Relaxed surfaces of CaNbO3 (Pnma)

Miller indices refer to the conventional cell with roughly a = 5.6 Å, b = 7.8 Å, c = 5.5 Å. A slab's termination, or an adsorbate's site, needn't be the most stable one. Unless it was free, the lattice is the bulk crystal's, which may come from another functional.

A (001) slab (8 Ca, 8 Nb and 24 O atoms), relaxed in PBEsol:
40
Lattice="5.6296 0 0 0 7.8419 0 0 0 25.4009" pbc="T T F"
O 0.477 1.96 7.714
O 3.871 3.941 7.76
O 3.871 7.822 7.76
Ca 2.689 1.96 8.293
Nb 5.473 0.278 8.632
Nb 5.473 3.643 8.632
Ca 2.606 5.881 8.579
O 0.218 5.881 8.842
O 1.668 0.328 9.648
O 1.668 3.593 9.648
O 4.598 0.16 10.415
O 4.598 3.761 10.415
O 2.853 5.881 10.912
Ca 5.494 5.881 11.132
Nb 2.802 3.935 11.338
Nb 2.802 7.828 11.338
Ca 0.247 1.96 11.366
O 2.683 1.96 11.717
O 1.106 4.186 12.397
O 1.106 7.577 12.397
O 3.921 4.186 13.003
O 3.921 7.577 13.003
O 5.498 1.96 13.684
Ca 3.061 1.96 14.035
Nb 5.617 3.935 14.062
Nb 5.617 7.828 14.062
Ca 2.679 5.881 14.269
O 0.038 5.881 14.489
O 1.783 0.16 14.986
O 1.783 3.761 14.986
O 4.483 0.328 15.752
O 4.483 3.593 15.752
O 3.033 5.881 16.559
Nb 2.658 0.278 16.768
Nb 2.658 3.643 16.768
Ca 5.421 5.881 16.822
Ca 5.504 1.96 17.108
O 1.057 3.941 17.641
O 1.057 7.822 17.641
O 3.292 1.96 17.686
